Relaxed structures from a DFT study of the gas-phase silylation TiCpCl3 + Si2H6 → Ti(SiH3)CpCl2 + SiH3Cl

They can include metastable forms and fragments. Learned potentials proposed many of the starting structures.

A free molecule (5 C, 2 Cl, 8 H, 1 Si and 1 Ti atoms, singlet), relaxed in ωB97X-D3(BJ):
17
pbc="F F F"
Ti 0.554 -0.83 -0.315
C -1.136 -0.215 1.154
H -0.955 -0.309 2.224
C -0.814 0.916 0.352
H -0.472 1.884 0.715
C -1.15 0.595 -0.994
H -0.982 1.233 -1.861
C -1.66 -0.722 -1.02
H -1.956 -1.275 -1.912
C -1.651 -1.223 0.309
H -1.938 -2.229 0.616
Cl 1.466 -2.254 1.102
Cl 1.446 -0.955 -2.33
Si 2.064 1.054 0.383
H 1.844 2.278 -0.439
H 1.866 1.432 1.812
H 3.475 0.619 0.205
